Relaxed point defects in AgTaWO6 (R3)

Each is one defect in a periodic cell, named by the atoms that it adds and removes. Nearby atoms may have rearranged, and its site needn't be the most stable one. Unless it was free, the lattice is the bulk crystal's, which may come from another functional.

Ta in place of one O atom (Ag6O35Ta7W6, charge +1), loosely relaxed in r2SCAN:
54
Lattice="5.4438 -6.286 -4.5202 -2.7219 7.8575 -4.5202 5.4438 6.286 4.5202" pbc="T T T"
O 4.064 2.351 -6.904
O 4.102 -2.058 -6.664
O 1.357 2.608 -6.611
Ta 2.625 1.435 -5.638
O 3.985 0.442 -4.659
Ag 5.372 3.166 -4.599
O 6.722 5.159 -4.626
O 1.314 5.297 -4.644
Ag 5.455 -6.245 -4.509
O 6.613 1.079 -4.476
O 4.004 5.48 -4.542
Ag 2.708 7.823 -4.479
O 4.148 -3.944 -4.421
O 5.713 -1.564 -4.432
O 0.246 7.828 -4.438
O 5.679 7.759 -4.39
O 3.005 2.872 -4.162
Ag 0.346 3.288 -3.924
W 8.136 4.734 -3.539
W 5.415 0.054 -3.393
W 2.634 4.768 -3.304
W 0.012 9.43 -3.304
W 5.458 9.396 -3.269
O 7.878 -3.033 -2.545
O 4.145 -0.87 -2.352
O 4.905 1.64 -2.396
O 7.906 6.324 -2.441
O 6.968 3.759 -2.31
O 2.402 6.367 -2.338
O 6.8 -0.461 -2.203
O 1.409 -0.441 -2.208
O 4.229 4.074 -2.218
O 4.171 8.535 -2.221
O 1.386 8.949 -2.241
Ta 2.873 2.55 -2.046
Ta 2.768 -1.542 -1.128
Ta 8.038 -1.54 -1.11
Ta -0.151 3.241 -1.084
Ta 5.675 3.198 -1.055
Ta 2.78 7.839 -1.056
O 1.512 2.099 -0.573
O 3.902 2.488 -0.193
Ag 2.598 4.748 -0.188
O 6.77 1.979 -0.065
Ag 8.17 4.684 0.03
O 3.923 6.689 -0.041
O 6.616 7.167 -0.001
O 3.971 11.919 -0.029
O 5.753 4.642 0.125
O 3.104 9.397 0.102
W 5.359 6.279 1.266
O 7.927 3.196 2.083
O 5.043 7.849 2.137
O 4.19 5.281 2.283

Ta in place of one O atom (Ag6O35Ta7W6, charge +5), loosely relaxed in r2SCAN:
54
Lattice="5.4438 -6.286 -4.5202 -2.7219 7.8575 -4.5202 5.4438 6.286 4.5202" pbc="T T T"
O 1.717 2.787 -6.873
O 4.315 2.046 -6.786
O 0.231 4.632 -6.435
Ta 2.237 4.633 -6.067
Ta 5.513 6.113 -5.705
Ta 2.719 1.383 -5.506
O 3.014 3.253 -4.778
O 3.672 5.65 -4.849
O 5.739 -1.574 -4.487
O 6.583 1.025 -4.545
Ag 5.431 3.097 -4.503
O 6.628 5.204 -4.487
Ag 8.116 7.822 -4.532
Ag 2.755 7.9 -4.481
O 5.651 7.821 -4.425
O 3.891 0.465 -4.333
Ag 0.105 3.457 -4.333
W -0.089 9.288 -3.38
W 5.412 9.277 -3.402
W 5.596 0.06 -3.284
W 2.738 4.725 -3.202
W 8.114 4.664 -3.242
O 1.481 -0.566 -2.516
O 4.283 3.998 -2.511
O 7.051 -0.555 -2.393
O 1.473 3.764 -2.354
O 2.546 6.326 -2.41
O 7.759 -3.224 -2.329
O -1.27 4.147 -2.301
O 7.911 6.297 -2.345
O 1.483 8.91 -2.346
O 6.974 3.723 -2.228
O 4.498 -1.325 -2.094
O 5.278 1.415 -2.139
O 4.353 8.513 -2.133
Ta 2.443 -1.405 -1.206
Ta 2.663 8.019 -1.11
Ta -0.072 3.179 -0.987
Ta 5.355 3.192 -0.968
O 5.62 4.805 -0.068
O 6.543 7.366 -0.053
O 3.879 12.043 -0.061
O 3.064 -0.004 -0.041
O 1.191 2.025 0.016
O 3.866 2.61 -0.001
Ag 2.696 4.671 -0.041
O 3.825 6.809 0.014
O 2.974 9.487 0.009
O 9.327 2.636 0.055
Ag 8.111 4.698 0.078
O 6.723 2.221 0.223
W 5.251 6.42 1.094
O 5.183 7.848 2.191
O 4.252 5.305 2.281

Ta in place of one O atom (Ag6O35Ta7W6, charge +7), loosely relaxed in r2SCAN:
54
Lattice="5.4438 -6.286 -4.5202 -2.7219 7.8575 -4.5202 5.4438 6.286 4.5202" pbc="T T T"
O 1.772 2.679 -6.932
O 4.397 2.137 -6.773
O 4.073 -2.273 -6.734
Ta 2.426 4.581 -6.472
O 0.185 4.486 -6.438
O 4.322 4.997 -6.412
Ta 2.86 1.411 -5.62
O 2.916 3.382 -4.831
O 1.887 5.526 -4.758
O 5.941 -1.488 -4.59
Ag 5.431 3.178 -4.599
Ag 2.721 -1.524 -4.487
O 1.251 1.112 -4.5
O 6.63 1.073 -4.489
O 6.638 5.263 -4.523
O -1.47 5.72 -4.497
Ag 2.942 7.734 -4.494
Ag -2.624 7.838 -4.493
O 4 0.562 -4.398
O 4.135 -3.473 -4.087
W 0.059 9.182 -3.536
W 5.415 9.309 -3.368
W 8.079 4.613 -3.284
W 5.551 0.109 -3.213
W 2.645 4.598 -3.168
O 1.525 -0.732 -2.468
O 4.181 3.956 -2.459
O 4.516 -1.343 -2.428
O 1.377 3.637 -2.435
O 1.525 8.876 -2.359
O 6.868 3.69 -2.336
O 2.598 6.195 -2.308
O 7.966 6.245 -2.306
O 4.337 8.445 -2.252
O 7.027 -0.359 -2.234
O 5.137 1.434 -2.087
Ta 8.41 -1.496 -1.251
Ta 2.527 -1.604 -1.189
Ta 2.634 7.929 -1.06
Ta 5.401 3.231 -0.958
Ta -0.048 3.268 -0.944
O 3.148 -0.011 -0.136
O 5.688 4.845 -0.132
O 8.49 0.041 0
Ag 2.786 4.747 0.037
O 2.979 9.509 -0.042
O 1.314 2.135 0.129
O 6.851 2.279 0.145
O 3.985 6.934 0.064
Ag 5.367 9.427 0.101
O 3.924 2.675 0.162
W 5.463 6.497 1.08
O 4.296 5.18 2.092
O 5.296 7.707 2.399

Ta in place of one Ag atom (Ag5O36Ta7W6, charge +4), loosely relaxed in r2SCAN:
54
Lattice="5.4438 -6.286 -4.5202 -2.7219 7.8575 -4.5202 5.4438 6.286 4.5202" pbc="T T T"
Ta 2.664 1.577 -8.461
O 4.132 2.031 -6.999
O 1.639 2.574 -7.013
Ta 5.419 6.185 -5.601
Ta 2.7 1.559 -5.417
O 6.656 5.136 -4.561
O -1.748 6.251 -4.557
O 5.73 -1.607 -4.484
Ag 2.71 -1.53 -4.536
O 3.962 0.493 -4.501
O 6.667 0.995 -4.55
Ag 0.026 3.128 -4.523
Ag 5.404 3.095 -4.504
O 3.006 3.21 -4.526
O 1.157 5.232 -4.456
O 3.929 5.757 -4.523
W 8.125 4.641 -3.372
W 5.527 -0.015 -3.342
W 2.66 4.732 -3.298
W 0.068 9.391 -3.297
O 7.861 6.429 -2.487
O 7.853 -3.178 -2.366
O 1.51 -0.564 -2.359
O 5.294 1.57 -2.355
O -1.238 4.206 -2.378
O 2.508 6.33 -2.365
O 4.246 -0.949 -2.256
O 6.944 -0.56 -2.284
O 7.004 3.805 -2.269
O 4.174 4.144 -2.317
O 4.301 8.422 -2.321
O 5.224 10.939 -2.254
O 1.536 3.765 -2.211
O 1.394 8.898 -2.245
Ta 2.81 -1.479 -1.08
Ta -0.102 3.13 -1.115
Ta 5.333 3.162 -1.095
Ta 2.802 7.778 -1.029
O 3.815 2.572 -0.055
O 9.265 2.658 -0.073
O 3.072 9.536 -0.067
Ag 5.518 -0.016 -0.038
O 8.938 -0.027 -0.029
O 3.11 0.063 -0.006
O 0.888 1.645 -0.042
O 6.685 2.04 -0.004
Ag 2.676 4.687 0.013
O 5.722 4.705 -0.024
O 3.941 6.765 0.003
O 6.585 7.318 -0.048
W 8.078 1.659 1.176
W 5.453 6.216 1.245
O 5.19 7.838 2.136
O 4.268 5.256 2.218

Ta in place of one W atom (Ag6O36Ta7W5, charge -1), loosely relaxed in r2SCAN:
54
Lattice="5.4438 -6.286 -4.5202 -2.7219 7.8575 -4.5202 5.4438 6.286 4.5202" pbc="T T T"
Ag 2.731 1.551 -9.016
O 1.467 2.581 -6.836
O 4.211 2.159 -6.747
Ta 2.745 1.548 -5.577
Ta -0.009 6.246 -5.572
Ta 5.432 6.235 -5.58
Ag 5.438 3.133 -4.558
O 5.723 -1.538 -4.517
O 3.926 0.495 -4.492
O 6.624 1 -4.545
Ag 0.006 3.129 -4.509
O 2.986 3.172 -4.508
O 1.212 5.202 -4.514
O 6.661 5.225 -4.504
O 3.89 5.748 -4.549
Ag 2.708 7.862 -4.48
W 5.447 -0.022 -3.303
W 2.732 4.691 -3.307
W 8.171 4.694 -3.312
Ta 0.01 9.406 -3.328
W 5.454 9.385 -3.317
O 5.226 1.588 -2.365
O 7.949 -3.065 -2.341
O 4.242 -0.967 -2.281
O 1.46 -0.567 -2.325
O 6.899 -0.536 -2.292
O 1.525 3.779 -2.255
O 6.969 3.756 -2.284
O -1.253 4.176 -2.32
O 4.21 4.157 -2.347
O 2.523 6.285 -2.341
O 7.945 6.286 -2.346
O 4.254 8.47 -2.262
O 1.524 8.859 -2.282
Ta 2.692 7.844 -1.055
Ta -0.019 3.116 -1.043
Ta 5.443 3.117 -1.047
O 3.895 2.632 -0.082
O 9.322 2.598 -0.054
O 3.034 -0.007 -0.046
O 8.453 0.042 -0.004
O 1.165 2.058 -0.016
O 6.652 2.069 0.007
Ag 2.711 4.709 0.037
O 5.731 4.748 -0.013
Ag 8.153 4.705 0.024
O 3.94 6.78 0.007
O 6.617 7.298 -0.045
O 3.019 9.45 0.016
O 3.89 12.007 -0.049
W 5.446 6.285 1.191
O 7.962 3.143 2.145
O 5.239 7.897 2.138
O 4.247 5.373 2.267

W in place of one O atom (Ag6O35Ta6W7, charge +2), loosely relaxed in r2SCAN:
54
Lattice="5.4438 -6.286 -4.5202 -2.7219 7.8575 -4.5202 5.4438 6.286 4.5202" pbc="T T T"
O 4.346 2.113 -6.724
O 1.649 2.863 -6.729
W 2.032 4.718 -5.826
Ta 2.714 1.438 -5.585
Ta 5.512 6.254 -5.639
O 3.705 5.612 -4.939
O 3.04 3.247 -4.706
O 6.619 0.935 -4.589
O 5.6 -1.588 -4.495
Ag 5.436 3.084 -4.504
O 0.282 7.836 -4.523
Ag 8.103 7.849 -4.454
Ag 2.726 7.864 -4.474
O 3.913 0.531 -4.358
O 6.587 5.204 -4.441
O 5.63 7.804 -4.372
Ag 0.102 3.683 -4.248
W 5.331 9.402 -3.405
W 5.515 -0.004 -3.287
W 8.103 4.616 -3.282
W 2.575 4.698 -3.345
W -0.013 9.373 -3.297
O 1.566 -0.597 -2.509
O 4.227 4.021 -2.515
O 2.513 6.332 -2.472
O 8.038 -3.174 -2.353
O 7.07 -0.591 -2.44
O 7.958 6.325 -2.383
O 1.541 8.852 -2.366
O 2.847 -3.094 -2.338
O -1.272 4.128 -2.331
O 5.327 1.446 -2.185
O 6.968 3.761 -2.167
O 4.548 -1.264 -2.134
O 1.568 3.75 -2.086
O 4.336 8.565 -2.097
Ta 2.494 -1.477 -1.095
Ta 5.246 3.226 -1.123
Ta 2.697 7.872 -1.097
Ta 0 3.108 -0.988
O 9.313 2.444 -0.119
O 3.831 2.531 -0.09
O 6.595 7.276 -0.102
O 3.815 11.984 -0.081
Ag 2.69 4.697 -0.02
O 5.582 4.74 -0.022
Ag 8.167 4.682 0.023
O 3.903 6.788 0.031
O 2.895 9.43 0.039
O 1.164 2.024 0.122
O 6.642 2.161 0.168
W 5.392 6.352 1.123
O 5.313 7.868 2.128
O 4.311 5.374 2.359

W in place of one O atom (Ag6O35Ta6W7, charge +4, atomic moments summing to 1.8 μB), loosely relaxed in r2SCAN:
54
Lattice="5.4438 -6.286 -4.5202 -2.7219 7.8575 -4.5202 5.4438 6.286 4.5202" pbc="T T T"
O 4.307 2.111 -6.767
O 1.642 2.826 -6.769
O 0.161 4.721 -6.661
W 2.106 4.663 -5.886
Ta 5.532 6.139 -5.682
Ta 2.728 1.403 -5.514
O 3.698 5.622 -4.892
O 3.023 3.228 -4.715
O 6.577 0.978 -4.577
O 5.706 -1.582 -4.496
Ag 5.447 3.084 -4.521
O 6.62 5.203 -4.456
Ag 8.113 7.835 -4.492
Ag 2.744 7.874 -4.482
Ag 0.037 3.454 -4.356
O 5.648 7.806 -4.374
O 3.886 0.465 -4.345
W -0.073 9.315 -3.381
W 5.38 9.299 -3.373
W 5.554 0.009 -3.254
W 8.13 4.661 -3.253
W 2.738 4.699 -3.219
O 1.486 -0.529 -2.483
O 4.311 4.011 -2.524
O 7.998 -3.204 -2.365
O 7.047 -0.582 -2.402
O 2.582 6.315 -2.43
O 7.944 6.33 -2.378
O 1.51 8.857 -2.385
O 1.499 3.773 -2.318
O -1.254 4.169 -2.312
O 5.306 1.444 -2.18
O 7.008 3.757 -2.179
O 4.479 -1.263 -2.102
O 4.329 8.54 -2.094
Ta 2.454 -1.412 -1.201
Ta 2.628 7.977 -1.102
Ta -0.079 3.151 -0.99
Ta 5.357 3.193 -1.002
O 3.859 2.572 -0.075
O 6.547 7.327 -0.078
O 3.89 12.003 -0.074
O 3.047 -0.007 -0.03
O 1.182 2.042 0.039
O 9.318 2.548 -0.029
Ag 2.687 4.664 -0.035
O 5.608 4.784 -0.032
O 3.827 6.784 0.019
O 2.933 9.459 0.033
Ag 8.133 4.675 0.073
O 6.69 2.188 0.203
W 5.27 6.42 1.085
O 5.217 7.896 2.137
O 4.274 5.375 2.333

W in place of one O atom (Ag6O35Ta6W7, charge +6), loosely relaxed in r2SCAN:
54
Lattice="5.4438 -6.286 -4.5202 -2.7219 7.8575 -4.5202 5.4438 6.286 4.5202" pbc="T T T"
O 1.703 2.85 -6.855
O 4.304 2.075 -6.769
O 5.173 4.617 -6.837
O 0.182 4.608 -6.331
W 2.12 4.659 -6.007
Ta 2.765 1.371 -5.538
O 3.531 5.616 -4.869
O 2.946 3.301 -4.796
O 5.746 -1.539 -4.522
O 6.609 1.061 -4.542
Ag 5.417 3.113 -4.545
O 6.575 5.215 -4.434
O 5.674 7.819 -4.44
O 3.914 0.483 -4.342
Ag 0.035 3.317 -4.347
W -0.108 9.315 -3.406
W 5.448 9.268 -3.433
W 5.647 0.097 -3.334
W 8.057 4.653 -3.259
W 2.797 4.701 -3.18
O 1.497 -0.578 -2.534
O 4.284 3.977 -2.477
O 7.058 -0.574 -2.393
O 1.468 3.766 -2.394
O 2.615 6.279 -2.353
O 1.506 8.855 -2.383
O -1.291 4.151 -2.314
O 7.888 6.296 -2.316
O 6.96 3.701 -2.216
O 4.529 -1.445 -2.134
O 5.284 1.389 -2.135
O 4.383 8.501 -2.148
Ta 8.294 -1.712 -1.251
Ta 2.386 -1.405 -1.164
Ta 2.706 8.047 -1.167
Ta -0.095 3.229 -1.024
Ta 5.391 3.159 -0.918
O 5.607 4.795 -0.058
O 6.558 7.379 -0.052
O 3.061 -0.016 -0.044
Ag 5.459 0.034 0.023
Ag 10.852 0.019 -0.011
O 1.193 2.065 0.035
O 3.861 2.587 -0.009
O 9.308 2.655 0.046
Ag 2.712 4.681 -0.039
O 3.843 6.84 0.04
O 2.954 9.518 -0.014
O 3.801 12.085 -0.046
Ag 8.122 4.705 0.106
O 6.721 2.205 0.241
W 5.296 6.458 1.062
O 5.206 7.824 2.236
O 4.28 5.285 2.284

W in place of one O atom (Ag6O35Ta6W7, charge +8), loosely relaxed in r2SCAN:
54
Lattice="5.4438 -6.286 -4.5202 -2.7219 7.8575 -4.5202 5.4438 6.286 4.5202" pbc="T T T"
O 1.934 2.887 -6.95
O 4.48 2.166 -6.701
O 0.226 4.481 -6.418
W 2.439 4.64 -6.261
O 4.209 4.993 -6.337
Ta 2.902 1.41 -5.628
O 2.882 3.39 -4.737
O 5.85 -1.506 -4.589
O 1.224 1.128 -4.593
Ag 5.463 3.188 -4.647
O 1.952 5.541 -4.608
Ag 2.716 -1.515 -4.55
O 6.632 1.092 -4.498
O 6.556 5.239 -4.485
Ag 2.883 7.773 -4.524
Ag -2.623 7.874 -4.498
O 5.818 7.925 -4.471
O 3.888 -3.541 -4.389
O 3.983 0.532 -4.379
Ag -0.07 3.172 -4.381
W 5.404 9.372 -3.372
W 5.619 0.124 -3.301
W 8.072 4.618 -3.304
W 2.685 4.555 -3.043
O 1.559 -0.722 -2.582
O 4.282 3.919 -2.493
O 1.587 8.794 -2.469
O 4.565 -1.505 -2.368
O -1.286 4.083 -2.36
O 7.993 6.312 -2.361
O 7.055 -0.432 -2.278
O 1.464 3.549 -2.312
O 6.953 3.707 -2.242
O 2.631 6.13 -2.169
O 4.401 8.443 -2.187
O 5.194 1.381 -2.089
Ta 2.448 -1.586 -1.254
Ta 8.447 -1.423 -1.202
Ta 2.689 7.971 -1.151
Ta -0.116 3.24 -0.981
Ta 5.383 3.213 -0.957
O 3.095 -0.034 -0.194
O 5.621 4.826 -0.125
O 2.911 9.526 -0.071
O 3.861 12.026 -0.096
O 3.871 2.659 0.139
Ag 2.749 4.724 0.118
O 3.953 6.943 0.091
O 1.26 2.12 0.154
O 6.73 2.195 0.224
W 2.743 1.305 0.934
W 5.454 6.526 1.026
O 4.348 5.21 2.168
O 5.328 7.718 2.365

W in place of one O atom (Ag6O35Ta6W7, charge +3, atomic moments summing to 0.9 μB), loosely relaxed in r2SCAN:
54
Lattice="5.4438 -6.286 -4.5202 -2.7219 7.8575 -4.5202 5.4438 6.286 4.5202" pbc="T T T"
O 4.326 2.119 -6.725
O 1.643 2.877 -6.731
W 2.045 4.711 -5.839
Ta 2.714 1.427 -5.551
Ta 5.526 6.237 -5.62
O 3.711 5.615 -4.957
O 3.001 3.236 -4.697
O 6.6 0.934 -4.601
O 5.623 -1.595 -4.494
Ag 5.442 3.072 -4.536
Ag 8.106 7.845 -4.464
Ag 2.708 7.851 -4.485
O 3.896 0.507 -4.355
O 6.599 5.198 -4.429
O 5.641 7.802 -4.359
Ag 0.095 3.704 -4.237
W 5.335 9.382 -3.376
W 5.541 -0.004 -3.284
W 8.101 4.631 -3.257
W 2.678 4.682 -3.263
W -0.045 9.364 -3.308
O 4.307 4.004 -2.564
O 1.53 -0.589 -2.523
O 2.595 6.32 -2.473
O 8.054 -3.185 -2.353
O 2.846 -3.09 -2.35
O 7.066 -0.592 -2.437
O 7.954 6.329 -2.388
O 1.532 8.828 -2.387
O -1.263 4.141 -2.322
O 5.316 1.433 -2.193
O 1.57 3.761 -2.161
O 4.52 -1.267 -2.113
O 6.998 3.752 -2.149
O 4.336 8.568 -2.079
Ta 2.477 -1.453 -1.124
Ta 5.293 3.191 -1.064
Ta 2.687 7.922 -1.091
Ta -0.051 3.107 -0.987
O 3.828 2.547 -0.103
O 9.309 2.453 -0.114
O 6.569 7.284 -0.105
O 3.839 11.983 -0.089
O 2.992 -0.008 -0.02
Ag 2.691 4.681 -0.003
O 5.572 4.744 -0.036
Ag 8.159 4.687 0.042
O 3.871 6.784 0.028
O 2.891 9.438 0.044
O 1.163 2.039 0.104
O 6.641 2.152 0.176
W 5.35 6.379 1.107
O 5.294 7.887 2.117
O 4.293 5.384 2.351

W in place of one O atom (Ag6O35Ta6W7, charge +5, atomic moments summing to 0.9 μB), loosely relaxed in r2SCAN:
54
Lattice="5.4438 -6.286 -4.5202 -2.7219 7.8575 -4.5202 5.4438 6.286 4.5202" pbc="T T T"
O 4.306 2.108 -6.756
O 1.674 2.889 -6.754
O 0.138 4.698 -6.591
W 2.076 4.681 -5.881
Ta 5.559 6.132 -5.71
Ta 2.745 1.387 -5.504
O 3.663 5.604 -4.939
O 2.992 3.249 -4.728
O 6.583 1.001 -4.576
O 5.7 -1.575 -4.498
Ag 5.436 3.096 -4.537
Ag 2.733 7.858 -4.493
Ag 8.102 7.85 -4.485
Ag 0.058 3.468 -4.362
O 6.604 5.2 -4.442
O 5.656 7.813 -4.384
O 3.89 0.465 -4.333
W -0.088 9.307 -3.39
W 5.38 9.297 -3.396
W 5.615 0.04 -3.295
W 2.76 4.691 -3.203
W 8.107 4.657 -3.242
O 1.49 -0.522 -2.502
O 4.315 3.996 -2.524
O 8.013 -3.215 -2.368
O 7.072 -0.579 -2.42
O 2.614 6.308 -2.431
O 7.925 6.326 -2.358
O 1.517 8.845 -2.398
O 1.494 3.779 -2.332
O -1.258 4.169 -2.323
O 5.308 1.411 -2.162
O 7.003 3.732 -2.179
O 4.537 -1.365 -2.058
O 4.365 8.523 -2.09
Ta 2.402 -1.409 -1.191
Ta 2.668 8.011 -1.134
Ta -0.093 3.161 -0.993
Ta 5.356 3.184 -0.985
O 3.853 2.563 -0.075
O 6.535 7.353 -0.08
O 3.842 12.025 -0.072
O 3.036 -0.017 -0.032
O 1.176 2.047 0.04
O 9.304 2.575 -0.006
Ag 2.693 4.655 -0.04
O 5.606 4.782 -0.038
O 3.817 6.784 0.022
O 2.94 9.474 0.019
Ag 8.127 4.689 0.095
O 6.687 2.178 0.218
W 5.27 6.439 1.07
O 5.202 7.892 2.148
O 4.286 5.362 2.332

W in place of one O atom (Ag6O35Ta6W7, charge +7, atomic moments summing to 0.9 μB), loosely relaxed in r2SCAN:
54
Lattice="5.4438 -6.286 -4.5202 -2.7219 7.8575 -4.5202 5.4438 6.286 4.5202" pbc="T T T"
O 1.752 2.79 -6.938
O 4.326 2.068 -6.758
O 4.925 4.617 -6.745
O 0.268 4.585 -6.228
W 2.191 4.645 -6.238
Ta 2.846 1.382 -5.576
O 2.818 3.349 -4.823
O 3.094 5.655 -4.759
O 5.82 -1.52 -4.574
Ag 5.371 3.109 -4.553
O 6.634 1.073 -4.496
O 5.678 7.794 -4.5
O 3.919 -3.579 -4.37
Ag 2.701 -1.559 -4.448
O 6.551 5.211 -4.443
O 3.955 0.505 -4.348
Ag -0.08 3.277 -4.325
W 5.466 9.206 -3.44
W -0.112 9.347 -3.434
W 5.637 0.101 -3.302
W 8 4.655 -3.284
W 2.834 4.65 -3.1
O 1.538 -0.59 -2.541
O 1.412 3.747 -2.487
O 4.298 3.906 -2.43
O 1.499 8.866 -2.361
O 4.537 -1.452 -2.286
O 7.047 -0.576 -2.332
O -1.336 4.15 -2.303
O 7.876 6.286 -2.305
O 6.933 3.681 -2.234
O 2.662 6.198 -2.216
O 4.406 8.483 -2.158
O 5.268 1.372 -2.09
Ta 8.386 -1.677 -1.349
Ta 2.386 -1.396 -1.158
Ta 2.683 8.038 -1.153
Ta -0.128 3.267 -1.047
Ta 5.438 3.165 -0.869
O 5.651 4.82 -0.089
O 6.589 7.413 -0.066
O 3.799 12.086 -0.06
O 3.061 -0.009 -0.036
O 1.224 2.076 0.018
Ag 2.728 4.708 -0.042
O 2.938 9.525 -0.024
Ag 5.466 0.094 0.065
O 3.883 2.635 0.105
O 3.887 6.884 0.073
O 6.777 2.213 0.24
W 5.384 6.52 1.019
O 4.352 5.184 2.192
O 5.226 7.78 2.3
Ag 5.437 6.309 4.48

W in place of one Ag atom (Ag5O36Ta6W7, charge +5), loosely relaxed in r2SCAN:
54
Lattice="5.4438 -6.286 -4.5202 -2.7219 7.8575 -4.5202 5.4438 6.286 4.5202" pbc="T T T"
W 2.655 1.591 -8.409
O 4.134 2.005 -6.955
O 1.651 2.562 -6.965
Ta 5.377 6.154 -5.689
Ta 2.692 1.584 -5.368
Ag 2.732 -1.505 -4.584
O 6.626 5.104 -4.559
O 5.743 -1.604 -4.472
O 3.998 0.509 -4.481
O 6.716 1.011 -4.542
Ag 0.048 3.133 -4.531
Ag 5.377 3.068 -4.479
O 2.999 3.227 -4.498
O 3.93 5.76 -4.505
O -1.868 6.395 -4.534
O 1.158 5.256 -4.449
W 5.618 -0.057 -3.513
W 8.012 4.657 -3.357
W 2.627 4.8 -3.319
W 0.104 9.333 -3.257
O -1.275 4.232 -2.365
O 7.835 6.431 -2.439
O 7.798 -3.212 -2.342
O 4.276 -0.952 -2.259
O 1.509 -0.571 -2.349
O 6.951 -0.548 -2.275
O 5.28 1.553 -2.31
O 4.134 4.148 -2.286
O 2.505 6.348 -2.336
O 4.339 8.414 -2.337
O 1.5 3.78 -2.202
O 6.964 3.793 -2.235
O 1.414 8.906 -2.181
O 5.196 10.962 -2.183
Ta -0.142 3.061 -1.334
Ta 2.883 -1.404 -1.166
Ta 5.247 3.052 -1.182
Ta 2.939 7.852 -1.073
Ag 5.581 0.007 -0.068
O 9.086 -0.056 -0.045
O 3.144 0.059 0.038
O 0.82 1.512 -0.036
O 6.692 2.079 0.05
O 3.775 2.563 -0.007
O 9.277 2.672 -0.037
Ag 2.684 4.684 -0.029
O 5.734 4.687 -0.016
O 3.972 6.771 -0.009
O 6.596 7.303 0.002
O 3.097 9.573 -0.043
W 8.111 1.783 1.171
W 5.459 6.077 1.164
O 5.15 7.843 2.107
O 4.233 5.212 2.175

W in place of one Ta atom (Ag6O36Ta5W7, charge +1), loosely relaxed in r2SCAN:
54
Lattice="5.4438 -6.286 -4.5202 -2.7219 7.8575 -4.5202 5.4438 6.286 4.5202" pbc="T T T"
O 4.209 2.225 -6.777
O 1.47 2.534 -6.826
W 2.704 1.535 -5.565
Ta -0.013 6.258 -5.568
Ta 5.431 6.227 -5.533
O 3.917 0.587 -4.567
O 6.623 0.995 -4.576
O 2.946 3.123 -4.58
O 3.887 5.701 -4.574
Ag 2.731 -1.598 -4.485
O 5.69 -1.528 -4.543
Ag 5.437 3.144 -4.487
O 1.227 5.233 -4.526
O 6.667 5.245 -4.484
Ag 2.705 7.859 -4.508
Ag 8.158 7.853 -4.507
W 5.487 -0.032 -3.305
W 2.712 4.706 -3.304
W 8.186 4.694 -3.3
W -0.006 9.399 -3.306
W 5.454 9.395 -3.312
O 7.992 -3.126 -2.357
O 5.276 1.591 -2.376
O 4.177 4.102 -2.367
O 2.542 6.286 -2.355
O 4.204 -0.901 -2.322
O 1.453 -0.576 -2.341
O 6.901 -0.581 -2.317
O 1.512 3.777 -2.282
O -1.258 4.153 -2.309
O 8.01 6.348 -2.329
O 4.231 8.505 -2.259
O 1.453 8.842 -2.319
O 6.964 3.823 -2.247
Ta -0.006 3.101 -1.046
Ta 5.431 3.103 -1.041
Ta 2.712 7.845 -1.043
O 6.69 7.284 -0.093
O 2.983 0.032 -0.005
O 8.422 0.023 -0.003
O 1.225 2.089 0.008
O 6.673 2.093 0.018
O 9.36 2.548 -0.046
O 3.905 2.57 -0.039
Ag 2.719 4.697 0.004
O 5.688 4.763 -0.026
O 3.954 6.82 -0.001
Ag 5.427 9.423 0.018
O 2.968 9.475 0.019
O 3.898 12.015 -0.043
W 5.418 6.238 1.219
O 5.281 7.891 2.104
O 8.002 3.148 2.159
O 4.229 5.36 2.257
